Relaxed point defects in PN5S3F2 (R3m)

Each is one defect in a periodic cell, named by the atoms that it adds and removes. Nearby atoms may have rearranged, and its site needn't be the most stable one. Unless it was free, the lattice is the bulk crystal's, which may come from another functional.

One N vacancy (F12N29P6S18, charge -2, atomic moments summing to 0.6 μB), loosely relaxed in r2SCAN+rVV10:
65
Lattice="0 0 -10.0539 9.386 5.419 -3.3513 0 -10.838 -3.3513" pbc="T T T"
F 7.239 -6.357 -15.361
S 5.746 -3.435 -14.156
N 9.304 -0.21 -13.652
S 7.892 -0.356 -12.798
S 4.234 -6.791 -12.715
N 5.572 -6.044 -12.183
F 0.066 -8.587 -12.023
F 8.653 -3.492 -12.042
N 4.666 -2.747 -11.887
N 7.938 0.745 -11.54
N 3.422 -7.327 -11.345
S 5.179 -1.4 -11.116
S 3.818 -3.828 -10.999
S 3.458 -8.817 -10.859
S 9.284 1.208 -10.926
F 1.366 -0.821 -10.595
N 2.524 -3.058 -10.366
N 3.885 -0.7 -10.406
F 7.29 -6.571 -10.34
N 4.681 2.697 -10.159
P 2.619 -1.534 -10.018
N 6.172 -1.908 -9.891
N 4.778 -4.232 -9.707
S 1.328 -5.895 -9.449
S 6.094 -3.408 -9.34
S 5.579 1.611 -9.341
F 8.058 4.528 -9.157
N 1.268 -7.363 -8.896
N 6.818 2.384 -8.635
N 4.715 -8.066 -8.474
F 2.247 -1.294 -8.52
P 6.825 3.936 -8.434
N 9.343 0.136 -8.232
N 1.228 -4.82 -8.108
N 4.609 1.106 -8.057
P 0.186 -7.925 -7.79
S 4.245 -6.703 -7.736
F 8.038 -6.148 -7.467
F 9.316 -3.758 -7.548
S 7.986 -0.159 -7.398
F 1.085 -9.165 -7.227
N 5.539 -5.913 -7.173
P 6.802 -6.74 -6.751
N 4.636 -2.642 -6.804
N 8.035 -1.686 -6.833
N 3.418 -7.201 -6.316
S 3.674 -3.696 -6.042
S 5.12 -1.352 -5.956
N 8.052 0.839 -6.031
S 3.525 -8.64 -5.753
F 1.343 -0.655 -5.619
N 2.433 -2.921 -5.354
N 3.845 -0.6 -5.305
P 2.533 -1.399 -4.979
N 4.59 -4.27 -4.704
N 5.958 -1.99 -4.609
S 5.623 1.734 -4.264
S 1.354 -5.594 -4.12
N 1.366 -7.164 -3.67
N 6.83 2.544 -3.563
F 2.119 -1.193 -3.5
P 0.004 -7.874 -3.352
N 4.627 1.264 -2.955
N 1.339 -4.699 -2.7
S 0.027 -4.18 -2.015

One N vacancy (F12N29P6S18, charge +2, atomic moments summing to 0.7 μB), loosely relaxed in r2SCAN+rVV10:
65
Lattice="0 0 -10.0539 9.386 5.419 -3.3513 0 -10.838 -3.3513" pbc="T T T"
F 9.309 -2.872 -15.252
S 5.865 -3.401 -14.16
S 7.975 -0.092 -12.847
S 4.227 -6.814 -12.725
F 7.977 -6.195 -12.486
F 9.171 -3.745 -12.197
N 8.08 -1.476 -12.118
F 7.368 4.121 -12.068
N 5.495 -6.119 -12.033
N 4.732 -2.668 -11.797
P 9.363 -2.307 -11.743
N 8.113 1.081 -11.625
N 3.283 -7.411 -11.414
S 3.826 -3.758 -11.026
S 5.161 -1.346 -10.951
F 1.376 -0.826 -10.66
N 2.527 -3.06 -10.351
N 0.102 -5.352 -10.339
N 3.87 -0.698 -10.262
N 4.693 2.698 -10.189
P 2.566 -1.525 -9.979
N 4.728 -4.266 -9.664
N 6.091 -1.97 -9.635
S 1.552 -5.719 -9.412
S 5.619 1.645 -9.38
S 5.881 -3.411 -9.091
N 1.363 -7.209 -8.957
N 6.908 2.382 -8.75
N 4.67 -8.103 -8.547
F 2.103 -1.33 -8.515
P 6.826 3.923 -8.409
N 1.345 -4.766 -8.035
N 9.286 0.294 -8.015
N 4.703 1.171 -8.009
S 7.943 -0.436 -7.819
S 4.237 -6.782 -7.705
S 0.069 -4.013 -7.574
F 8.018 -6.195 -7.531
S 3.509 2.003 -7.488
F 9.307 -3.93 -7.299
N 7.972 -1.797 -7.054
N 5.535 -6.116 -7.036
F 7.3 4.177 -6.96
F 0.027 -7.94 -6.867
N 4.633 -2.745 -6.788
P 9.351 -2.539 -6.693
N 3.322 -7.389 -6.383
S 3.733 -3.823 -5.973
S 5.069 -1.398 -5.991
F 1.288 -0.854 -5.539
N 2.433 -3.101 -5.341
N 3.796 -0.736 -5.279
P 2.507 -1.573 -4.936
N 6.048 -1.972 -4.683
N 4.678 -4.257 -4.607
S 5.607 1.66 -4.438
S 1.394 -5.662 -4.015
N 6.938 2.39 -3.872
N 1.276 -7.238 -3.801
P 6.866 3.917 -3.463
F 2.133 -1.395 -3.445
N 4.755 1.194 -3.028
N 1.34 -4.891 -2.557
S 3.569 2.023 -2.472
S 0.208 -4.297 -1.68

One interstitial Mg atom (F12MgN30P6S18, charge +2), loosely relaxed in r2SCAN+rVV10:
67
Lattice="0 0 -10.0539 9.386 5.419 -3.3513 0 -10.838 -3.3513" pbc="T T T"
F 7.078 -6.659 -15.153
N 9.371 0.018 -13.466
S 4.363 -6.983 -12.894
S 8.006 -0.581 -12.876
N 8.234 -2.047 -12.294
N 5.419 -6.046 -12.159
F 7.929 -5.829 -12.161
F 0.286 -8.53 -12.008
N 4.791 -3.003 -11.758
N 3.3 -7.472 -11.637
P 6.754 -6.582 -11.523
Mg 5.63 1.098 -11.498
N 7.715 0.436 -11.405
S 5.581 -1.768 -11.152
F 2.044 -0.258 -10.958
S 3.546 -8.746 -10.804
S 3.704 -3.722 -10.772
N 4.537 -0.558 -10.676
S 8.919 1.131 -10.674
P 3.1 -1.041 -10.153
F 6.934 -6.077 -10.079
N 2.782 -2.57 -10.135
N 5.104 2.452 -10.009
N 6.316 -2.207 -9.705
N 4.651 -4.264 -9.465
F 0.546 -9.296 -9.372
S 1.321 -5.541 -9.202
S 5.911 -3.517 -8.964
F 2.778 -0.445 -8.769
S 5.995 1.691 -8.826
N 1.523 -7.062 -8.734
P 0.276 -8.015 -8.578
N 4.585 -7.968 -8.503
N 9.077 -0.069 -8.415
N 7.05 2.708 -8.218
N 0.952 -4.665 -7.787
S 4.236 -6.583 -7.691
N 4.874 1.31 -7.648
F 9.272 -3.925 -7.444
S 7.837 -0.389 -7.414
F 0.256 -8.632 -7.159
N 5.628 -6.026 -7.148
N 4.653 -2.676 -6.846
N 8.009 -1.843 -6.764
N 3.355 -7.112 -6.299
S 3.702 -3.796 -6.146
N 8.033 0.7 -6.106
S 3.097 -8.574 -5.893
S 5.066 -1.401 -5.929
F 1.245 -0.913 -5.727
N 2.46 -3.096 -5.432
N 3.738 -0.695 -5.359
P 2.459 -1.571 -5.053
N 4.64 -4.424 -4.841
N 5.842 -2.067 -4.556
S 1.194 -5.734 -4.486
S 5.222 1.678 -4.321
S 5.737 -3.563 -4.175
N 1.297 -7.244 -3.936
F 8.036 4.03 -3.875
F 2.014 -1.391 -3.584
P 0.02 -7.986 -3.375
N 6.274 2.271 -3.155
P 6.681 3.808 -3.188
N 1.3 -4.728 -3.095
N 4.056 1.17 -3.135
S 0.043 -4.148 -2.408

One interstitial Mg atom (F12MgN30P6S18), relaxed in r2SCAN+rVV10:
67
Lattice="0 0 -10.0539 9.386 5.419 -3.3513 0 -10.838 -3.3513" pbc="T T T"
F 9.241 -3.029 -15.26
S 5.829 -3.4 -14.206
S 8.01 -0.346 -12.729
S 4.222 -6.782 -12.463
F 7.983 -6.051 -12.314
N 8.07 -1.837 -12.116
N 5.494 -5.923 -11.998
N 4.715 -2.559 -11.842
F 7.08 3.765 -11.747
P 6.804 -6.651 -11.52
Mg 4.182 1.746 -11.479
N 8.005 0.677 -11.328
N 3.421 -7.291 -11.081
S 5.264 -1.243 -11.102
S 3.803 -3.57 -10.943
F 1.479 -0.611 -10.876
S 9.306 1.305 -10.768
N 3.973 -0.298 -10.628
S 3.636 -8.667 -10.37
F 7.247 -6.152 -10.124
N 0.017 -5.424 -10.132
N 2.748 -2.68 -10.107
P 2.708 -1.121 -10.102
N 4.793 2.675 -9.808
N 4.854 -4.151 -9.738
N 5.964 -1.741 -9.643
S 1.398 -5.648 -9.307
S 5.916 -3.212 -9.126
F 0.173 -9.283 -9.033
S 5.736 1.706 -8.848
N 1.4 -7.114 -8.652
F 2.286 -0.629 -8.701
P 0.068 -7.896 -8.372
N 6.894 2.623 -8.22
N 1.282 -4.591 -7.971
S 8.092 -0.305 -7.66
S 4.198 -6.889 -7.567
N 4.725 1.22 -7.63
F 9.324 -3.938 -7.337
N 8.006 -1.813 -7.104
F 0.014 -8.382 -6.901
N 5.532 -6.227 -6.924
N 4.705 -2.877 -6.886
P 9.332 -2.546 -6.677
N 3.422 -7.688 -6.285
N 8.19 0.662 -6.267
S 3.793 -3.945 -6.073
S 5.081 -1.481 -6.141
F 1.247 -1.056 -5.841
N 3.739 -0.8 -5.594
N 2.496 -3.214 -5.465
P 2.498 -1.67 -5.185
N 4.758 2.733 -5.232
N 0.105 -5.514 -5.103
N 4.717 -4.338 -4.676
N 5.956 -1.975 -4.743
S 5.601 1.496 -4.504
S 1.474 -5.847 -4.294
F 2.091 -1.409 -3.71
N 6.83 2.205 -3.706
F 8.051 4.425 -3.677
N 1.345 -7.291 -3.575
S 3.029 1.571 -3.474
N 4.586 0.897 -3.281
P 6.762 3.697 -3.222
N 1.465 -4.724 -2.977
S 0.14 -4.168 -2.408

One interstitial Mg atom (F12MgN30P6S18, charge +1, atomic moments summing to 0.7 μB), loosely relaxed in r2SCAN+rVV10:
67
Lattice="0 0 -10.0539 9.386 5.419 -3.3513 0 -10.838 -3.3513" pbc="T T T"
F 7.077 -6.416 -15.332
S 5.822 -3.428 -14.196
S 4.471 -6.975 -12.922
S 8.022 -0.383 -12.823
N 5.63 -6.106 -12.253
N 8.021 -1.812 -12.134
F 0.27 -8.369 -11.953
N 4.722 -2.589 -11.824
P 9.371 -2.52 -11.718
Mg 5.954 1.511 -11.722
N 3.453 -7.41 -11.614
P 6.849 -6.803 -11.538
N 7.917 0.744 -11.406
S 3.809 -3.712 -11.073
S 5.158 -1.325 -10.919
S 3.527 -8.729 -10.809
F 1.406 -0.763 -10.655
S 9.22 1.3 -10.729
N 2.5 -3.022 -10.432
F 9.276 -2.991 -10.253
N 3.888 -0.684 -10.178
F 7.08 -6.22 -10.132
N 0.054 -5.442 -10.118
P 2.563 -1.516 -9.976
N 5.122 2.404 -10.045
N 4.721 -4.215 -9.72
N 6.122 -1.951 -9.667
S 1.387 -5.712 -9.225
S 5.896 -3.394 -9.135
F 0.031 -9.314 -9.042
S 5.876 1.517 -8.87
F 8.134 4.567 -8.842
N 1.35 -7.204 -8.636
N 4.577 -7.999 -8.527
F 2.074 -1.365 -8.517
N 9.274 0.018 -8.443
N 6.924 2.463 -8.13
N 1.173 -4.699 -7.857
S 4.154 -6.633 -7.679
N 4.704 1.143 -7.749
S 7.997 -0.302 -7.485
N 5.556 -5.899 -7.31
N 4.712 -2.717 -6.855
N 8.093 -1.803 -6.935
P 6.727 -6.775 -6.756
N 3.505 -7.174 -6.235
S 3.743 -3.766 -6.08
N 8.194 0.696 -6.117
S 3.198 -8.731 -6.018
S 5.175 -1.393 -6.039
F 1.397 -0.736 -5.75
N 2.482 -2.994 -5.453
N 3.889 -0.667 -5.413
P 2.577 -1.467 -5.083
N 4.658 -4.275 -4.711
N 6.027 -1.99 -4.673
S 1.368 -5.678 -4.465
S 5.398 1.714 -4.403
F 0.074 -9.289 -4.02
F 8.045 4.533 -4.042
N 1.417 -7.156 -3.839
F 2.14 -1.238 -3.616
P 0.113 -7.898 -3.369
N 6.578 2.487 -3.423
N 1.448 -4.632 -3.091
N 4.483 1.16 -3.087
S 0.175 -4.107 -2.389

One interstitial Na atom (F12N30NaP6S18, charge +1), loosely relaxed in r2SCAN+rVV10:
67
Lattice="0 0 -10.0539 9.386 5.419 -3.3513 0 -10.838 -3.3513" pbc="T T T"
F 9.373 -3.215 -15.38
S 5.807 -3.356 -14.084
N 4.699 -8.122 -13.455
S 4.24 -6.779 -12.669
S 8 -0.279 -12.666
F 9.384 -3.837 -12.555
F 8.019 -6.196 -12.545
N 5.544 -6.051 -12.046
N 8.016 -1.773 -12.044
F 7.476 4.317 -12.02
N 4.651 -2.685 -11.778
P 9.382 -2.484 -11.753
P 6.845 -6.875 -11.749
N 3.388 -7.345 -11.293
N 8.05 0.748 -11.295
S 3.74 -3.756 -10.967
S 5.124 -1.358 -10.971
F 1.352 -0.781 -10.866
F 9.379 -3.136 -10.355
F 7.402 -6.549 -10.347
N 2.458 -2.998 -10.325
N 3.826 -0.634 -10.323
N 0.001 -5.422 -10.11
P 2.509 -1.451 -10.092
N 4.673 -4.243 -9.618
N 6.008 -1.927 -9.62
S 1.387 -5.702 -9.315
S 5.639 1.655 -9.313
S 5.828 -3.365 -9.077
N 1.363 -7.193 -8.688
F 1.913 -1.109 -8.666
N 6.918 2.425 -8.689
N 9.384 -0.045 -8.429
N 1.333 -4.674 -7.944
N 4.723 1.186 -7.941
S 4.269 -6.781 -7.615
S 7.999 -0.301 -7.621
Na 0.009 -0.002 -7.578
F 8.032 -6.195 -7.518
F 9.383 -3.852 -7.529
S 0 -4.126 -7.382
S 3.58 2.065 -7.376
N 5.562 -6.048 -6.967
N 8.012 -1.791 -6.982
N 4.686 -2.709 -6.757
P 9.379 -2.52 -6.748
N 3.377 -7.345 -6.268
N 8.051 0.747 -6.269
S 3.752 -3.776 -5.967
S 5.14 -1.369 -5.964
F 1.361 -0.789 -5.824
N 2.467 -3.011 -5.347
N 3.836 -0.645 -5.334
N 4.735 2.732 -5.077
P 2.539 -1.475 -5.04
N 4.663 -4.236 -4.589
N 6.004 -1.928 -4.593
S 1.381 -5.723 -4.267
S 5.652 1.666 -4.266
N 1.36 -7.208 -3.617
F 1.99 -1.164 -3.632
N 6.933 2.424 -3.624
P 6.877 3.971 -3.39
N 1.334 -4.666 -2.921
N 4.721 1.182 -2.913
S -0.001 -4.104 -2.374
S 3.563 2.056 -2.373

One interstitial Na atom (F12N30NaP6S18, charge -1, atomic moments summing to 1.3 μB), loosely relaxed in r2SCAN+rVV10:
67
Lattice="0 0 -10.0539 9.386 5.419 -3.3513 0 -10.838 -3.3513" pbc="T T T"
F 7.2 -6.533 -15.395
S 5.724 -3.378 -13.98
N 4.587 -8.153 -13.564
S 8.13 -0.039 -12.854
S 4.267 -6.795 -12.714
F 9.023 -3.798 -12.442
N 5.653 -6.197 -12.164
N 8.127 -1.44 -11.959
F 0.52 -8.642 -11.866
P 9.359 -2.403 -11.854
N 4.586 -2.802 -11.829
N 8.191 1.133 -11.707
N 3.421 -7.338 -11.339
S 4.981 -1.397 -11.115
S 3.798 -3.916 -10.917
S 3.444 -8.798 -10.829
F 1.114 -1.059 -10.55
N 3.606 -0.67 -10.617
N 0.173 -5.418 -10.294
N 2.518 -3.14 -10.246
P 2.476 -1.592 -10.032
Na 7.593 -0.287 -9.921
N 4.793 -4.319 -9.669
N 5.793 -1.799 -9.691
S 1.514 -5.791 -9.413
S 6.055 -3.368 -9.354
S 5.408 1.537 -9.448
F 8.111 4.211 -9.187
N 1.373 -7.384 -9.067
N 6.729 2.141 -8.727
N 4.668 -8.082 -8.584
F 2.219 -1.248 -8.532
P 6.853 3.689 -8.463
N 9.194 -0.117 -8.233
N 4.452 1.054 -8.122
N 1.362 -5.043 -7.925
S 4.106 -6.786 -7.782
S 0.275 -3.878 -7.747
F 7.776 -5.882 -7.489
S 7.983 -0.372 -7.162
F 0.079 -8.29 -7.017
N 5.298 -6.09 -6.962
F 7.349 3.937 -7.018
P 6.707 -6.751 -6.793
N 4.686 -2.657 -6.675
N 3.145 -7.464 -6.518
N 8.227 -1.766 -6.393
N 8.13 0.831 -6.014
S 3.714 -3.708 -5.918
S 5.125 -1.353 -5.835
F 1.342 -0.68 -5.655
N 3.823 -0.559 -5.287
N 2.47 -2.922 -5.239
P 2.528 -1.383 -4.954
N 4.637 -4.267 -4.58
N 5.885 -1.918 -4.419
S 5.666 1.76 -4.421
S 1.317 -5.696 -4.297
F 0.05 -9.224 -4.001
N 6.931 2.602 -3.907
N 1.485 -7.184 -3.693
F 2.058 -1.098 -3.499
P 0.214 -7.936 -3.157
N 4.815 1.307 -3.007
N 1.391 -4.665 -2.942
S 3.512 2.005 -2.549
S 0.152 -4.089 -2.216

One interstitial Na atom (F12N30NaP6S18, charge -3), loosely relaxed in r2SCAN+rVV10:
67
Lattice="0 0 -10.0539 9.386 5.419 -3.3513 0 -10.838 -3.3513" pbc="T T T"
Na 9.369 -5.367 -14.208
S 6.135 -3.36 -14.243
F 7.869 -6.155 -12.689
S 4.129 -6.843 -12.635
F 9.162 -3.823 -12.482
S 8.018 -0.099 -12.512
F 7.61 4.339 -12.216
F 0.148 -8.718 -12.053
N 5.431 -6.162 -11.894
P 6.784 -6.917 -11.799
N 8.113 -1.582 -11.757
N 4.615 -2.74 -11.668
N 3.198 -7.441 -11.411
N 8.102 1.028 -11.352
S 5.088 -1.389 -10.913
F 1.287 -0.855 -10.914
S 3.736 -3.789 -10.813
N 3.749 -0.593 -10.373
N 2.458 -2.988 -10.13
P 2.468 -1.431 -10.069
N 4.672 2.693 -10.12
N 0.024 -5.372 -10.046
N 4.669 -4.256 -9.507
N 5.892 -1.857 -9.514
S 1.412 -5.731 -9.282
S 5.605 1.621 -9.325
N 1.394 -7.338 -8.911
S 5.773 -3.304 -8.917
N 6.936 2.406 -8.78
F 1.826 -0.952 -8.689
N 4.697 -8.081 -8.488
P 0.02 -7.854 -8.374
N 9.283 -0.053 -8.392
N 4.781 1.202 -7.936
F 8.015 -6.193 -7.754
N 1.345 -4.997 -7.77
S 4.249 -6.757 -7.666
S 3.375 1.87 -7.605
S 0.205 -3.887 -7.541
F 9.252 -3.873 -7.549
S 7.948 -0.282 -7.508
F 7.492 4.271 -7.103
F 0.17 -8.543 -6.976
N 5.585 -6.045 -7.043
N 8.038 -1.758 -6.762
N 4.818 -2.767 -6.65
P 9.385 -2.542 -6.745
N 3.393 -7.31 -6.323
N 8.02 0.814 -6.248
S 5.197 -1.372 -5.895
S 3.579 -8.764 -5.778
S 3.937 -3.876 -5.793
F 1.296 -0.926 -5.822
N 3.778 -0.568 -5.587
N 2.637 -3.022 -5.174
P 2.611 -1.475 -5.084
N 4.847 -4.332 -4.533
N 5.741 -1.792 -4.369
S 5.623 1.676 -4.363
S 1.317 -5.735 -4.307
N 1.352 -7.295 -3.802
N 6.948 2.438 -3.78
F 2.096 -1.027 -3.67
P 6.904 3.978 -3.54
N 4.757 1.212 -2.988
N 1.321 -4.821 -2.892
S 0.024 -4.147 -2.324

One interstitial Na atom (F12N30NaP6S18, charge -2, atomic moments summing to 0.7 μB), loosely relaxed in r2SCAN+rVV10:
67
Lattice="0 0 -10.0539 9.386 5.419 -3.3513 0 -10.838 -3.3513" pbc="T T T"
F 7.157 -6.534 -15.399
S 5.736 -3.359 -14.014
S 7.913 -0.083 -12.932
S 4.307 -6.8 -12.768
F 9.087 -3.912 -12.531
N 5.678 -6.147 -12.226
N 8.025 -1.611 -12.23
P 9.325 -2.458 -12.04
F 0.408 -8.804 -11.926
N 4.693 -2.786 -11.798
N 7.922 1.003 -11.764
N 3.49 -7.331 -11.38
S 5.093 -1.367 -11.11
S 3.472 -8.799 -10.89
S 3.924 -3.883 -10.843
N 3.723 -0.645 -10.589
F 1.232 -1.059 -10.539
N 0.015 -5.439 -10.388
N 4.674 2.682 -10.245
N 2.682 -3.11 -10.112
P 2.595 -1.559 -9.979
Na 8.144 -0.54 -9.993
N 4.981 -4.295 -9.654
N 5.97 -1.74 -9.718
S 1.397 -5.783 -9.441
S 5.503 1.545 -9.45
N 1.335 -7.412 -9.256
S 6.215 -3.305 -9.336
F 8.132 4.262 -9.187
N 6.749 2.199 -8.659
N 4.59 -8.021 -8.588
F 2.301 -1.17 -8.497
P 6.869 3.749 -8.466
N 4.484 1.046 -8.158
N 9.282 -0.053 -8.056
S 0.093 -3.835 -8.006
N 1.001 -5.265 -7.92
S 4.047 -6.74 -7.755
F 7.734 -5.853 -7.477
F 0.024 -8.258 -7.156
S 8.011 -0.304 -7.058
N 5.257 -6.045 -6.951
F 7.346 4.047 -7.023
P 6.656 -6.727 -6.799
N 4.575 -2.701 -6.689
N 3.109 -7.414 -6.478
N 8.204 -1.789 -6.387
S 3.476 -8.801 -5.9
S 5.064 -1.376 -5.904
N 8.109 0.828 -5.873
S 3.644 -3.73 -5.848
F 1.29 -0.721 -5.601
N 3.781 -0.535 -5.375
N 2.485 -2.907 -5.073
P 2.522 -1.354 -4.914
N 4.662 -4.289 -4.581
N 5.818 -1.902 -4.481
S 5.602 1.801 -4.47
F 0.015 -9.2 -4.107
S 1.364 -5.651 -4.027
N 6.861 2.64 -3.948
N 1.489 -7.219 -3.577
F 2.111 -0.981 -3.461
P 0.177 -7.969 -3.165
N 4.753 1.323 -3.058
N 1.389 -4.713 -2.645
S 0.117 -4.197 -1.879

One interstitial Na atom (F12N30NaP6S18, atomic moments summing to 0.7 μB), loosely relaxed in r2SCAN+rVV10:
67
Lattice="0 0 -10.0539 9.386 5.419 -3.3513 0 -10.838 -3.3513" pbc="T T T"
F 7.165 -6.538 -15.407
S 5.783 -3.409 -14.115
N 4.648 -8.131 -13.546
S 8.108 -0.051 -12.857
S 4.273 -6.789 -12.7
F 9.007 -3.816 -12.415
N 5.624 -6.141 -12.105
N 8.092 -1.459 -11.967
F 0.431 -8.613 -11.853
N 4.567 -2.815 -11.818
P 9.332 -2.417 -11.839
N 8.167 1.119 -11.707
N 3.424 -7.35 -11.332
S 4.954 -1.409 -11.124
S 3.717 -3.881 -10.939
S 3.463 -8.81 -10.83
F 1.147 -1.017 -10.583
N 3.646 -0.685 -10.545
N 0.159 -5.443 -10.283
N 2.495 -3.123 -10.221
P 2.459 -1.569 -10.002
Na 7.66 -0.295 -9.916
N 5.858 -1.878 -9.702
N 4.755 -4.293 -9.634
S 1.496 -5.811 -9.395
S 5.487 1.583 -9.406
F 8.092 4.327 -9.15
S 5.826 -3.316 -9.112
N 1.353 -7.397 -9.03
N 6.77 2.223 -8.667
N 4.648 -8.136 -8.574
F 2.188 -1.221 -8.52
P 6.856 3.776 -8.415
N 9.254 -0.065 -8.234
N 4.504 1.065 -8.113
N 1.347 -5.027 -7.924
S 4.108 -6.822 -7.792
S 0.246 -3.871 -7.757
F 7.815 -5.935 -7.494
S 8.014 -0.333 -7.204
N 5.329 -6.069 -7.064
F 0.019 -8.288 -6.992
F 7.347 4.047 -6.972
P 6.71 -6.773 -6.814
N 4.681 -2.676 -6.766
N 3.194 -7.453 -6.479
N 8.182 -1.777 -6.508
S 3.722 -3.749 -6
N 8.14 0.813 -6.005
S 5.122 -1.356 -5.928
F 1.328 -0.748 -5.621
N 3.818 -0.588 -5.381
N 2.51 -2.973 -5.283
P 2.551 -1.433 -4.986
N 4.696 -4.311 -4.691
N 5.891 -1.936 -4.517
S 5.658 1.713 -4.419
S 1.356 -5.678 -4.259
F 0.088 -9.216 -4.008
N 6.906 2.567 -3.892
N 1.482 -7.153 -3.627
F 2.159 -1.178 -3.505
P 0.193 -7.921 -3.164
N 4.789 1.252 -3.006
N 1.41 -4.618 -2.913
S 3.524 2.001 -2.522
S 0.147 -4.082 -2.197

One interstitial B atom (BF12N30P6S18, charge +3), loosely relaxed in r2SCAN+rVV10:
67
Lattice="0 0 -10.0539 9.386 5.419 -3.3513 0 -10.838 -3.3513" pbc="T T T"
F 9.286 -3.191 -15.185
S 5.842 -3.451 -14.153
B 2.651 -8.534 -13.294
N 4.033 -7.934 -13.141
S 8.055 -0.471 -12.93
F 7.578 -6.064 -12.816
N 8.034 -1.986 -12.376
F 7.437 4.21 -12.235
S 3.964 -6.688 -11.923
N 5.429 -6.347 -11.483
N 8.079 0.473 -11.498
N 4.523 -2.104 -11.301
S 9.283 1.356 -11.079
F 1.297 -0.895 -11.024
N 3.187 -7.612 -10.766
S 5.776 -1.519 -10.608
N 0.064 -5.611 -10.361
S 3.292 -2.796 -10.277
F 9.138 -2.844 -10.209
P 1.951 -0.471 -9.682
N 2.451 0.964 -9.729
N 4.199 -3.944 -9.467
S 1.416 -5.73 -9.427
S 5.224 1.696 -9.41
N 6.613 2.442 -9.407
N 2.987 -1.623 -9.273
N 6.062 -2.069 -9.153
F 0.316 -9.306 -8.862
S 5.473 -3.526 -8.691
F 0.771 -0.628 -8.705
P 6.759 3.804 -8.607
N 1.269 -6.98 -8.438
N 1.274 -4.378 -8.37
P -0.001 -7.895 -8.338
N 4.844 1.197 -7.872
S 4.343 -7.057 -7.828
S 8.343 -0.294 -7.734
F 9.108 -3.921 -7.352
F 7.705 3.69 -7.408
N 5.582 -6.245 -7.235
S 3.674 1.794 -7.028
N 4.888 -2.952 -6.907
N 8.287 -1.587 -6.799
N 8.376 0.952 -6.569
N 3.56 -7.753 -6.467
S 5.253 -1.501 -6.161
S 3.891 -4.034 -6.098
F 1.395 -1.092 -5.888
N 3.896 -0.806 -5.738
N 2.683 -3.222 -5.484
N 4.934 2.487 -5.291
P 2.656 -1.663 -5.242
N 0.429 -5.694 -5.122
N 4.849 -4.454 -4.74
N 5.961 -2.03 -4.702
S 5.967 1.469 -4.538
F 8.041 4.615 -4.405
S 1.693 -5.906 -4.198
N 7.13 2.329 -3.874
F 2.342 -1.366 -3.767
P 6.968 3.876 -3.603
N 1.53 -7.595 -3.508
P 0.004 -8.063 -3.204
N 5.062 0.862 -3.2
N 1.574 -4.978 -2.84
S 3.85 1.639 -2.644
S 0.295 -4.165 -2.45

One interstitial B atom (BF12N30P6S18, charge +1), loosely relaxed in r2SCAN+rVV10:
67
Lattice="0 0 -10.0539 9.386 5.419 -3.3513 0 -10.838 -3.3513" pbc="T T T"
F 7.308 -6.327 -15.474
F 9.331 -3.024 -15.355
S 5.965 -3.377 -14.197
N 4.718 -7.766 -13.556
N 9.189 -0.39 -13.563
S 7.838 -0.087 -12.83
S 4.235 -6.486 -12.679
F 7.98 -5.938 -12.583
N 5.516 -5.75 -12.028
P 6.836 -6.578 -11.78
N 8.415 -3.125 -11.656
N 4.665 -2.592 -11.676
S 4.567 -1.063 -11.626
N 3.402 -7.125 -11.331
N 7.695 -0.728 -11.235
S 8.673 0.704 -10.982
S 3.551 -8.601 -10.886
B 7.741 -2.188 -10.891
S 3.738 -3.656 -10.721
N 3.589 -0.422 -10.588
F 7.372 -6.289 -10.362
N 2.442 -2.848 -10.225
F 1.135 -0.708 -10.041
F 0.769 -9.539 -9.786
N 6.971 -2.593 -9.762
P 2.508 -1.337 -9.817
N 4.696 -3.879 -9.44
S 5.642 1.978 -9.439
S 1.225 -5.851 -9.32
S 6.097 -3.41 -8.899
N 1.456 -7.317 -8.812
N 6.856 2.708 -8.69
P 0.53 -8.587 -8.598
N 4.628 -8.015 -8.488
N 9.205 0.147 -8.374
F 2.671 -1.075 -8.316
N 4.663 1.363 -8.169
N 0.778 -4.88 -8.026
S 4.234 -6.599 -7.799
F 1.305 -9.387 -7.507
F 9.112 -3.666 -7.511
S 7.853 -0.113 -7.519
N 5.565 -5.878 -7.257
P 6.816 -6.73 -6.828
N 7.906 -1.552 -6.792
N 4.652 -2.495 -6.696
P 9.247 -2.361 -6.69
N 3.353 -6.996 -6.379
N 7.928 0.992 -6.21
S 3.831 -3.704 -5.988
S 5.012 -1.206 -5.784
S 3.424 -8.395 -5.731
S 9.305 1.44 -5.661
F 1.178 -1.089 -5.338
N 2.663 -3.105 -5.064
N 3.668 -0.58 -5.148
N 4.936 -4.319 -4.802
P 2.511 -1.579 -4.753
N 5.872 -1.854 -4.436
S 1.229 -5.598 -4.282
F 8.034 4.625 -4.267
S 5.493 1.792 -4.242
N 1.232 -7.109 -3.726
N 6.764 2.543 -3.589
F 2.136 -1.403 -3.252
N 1.217 -4.615 -2.857
N 4.503 1.451 -2.884
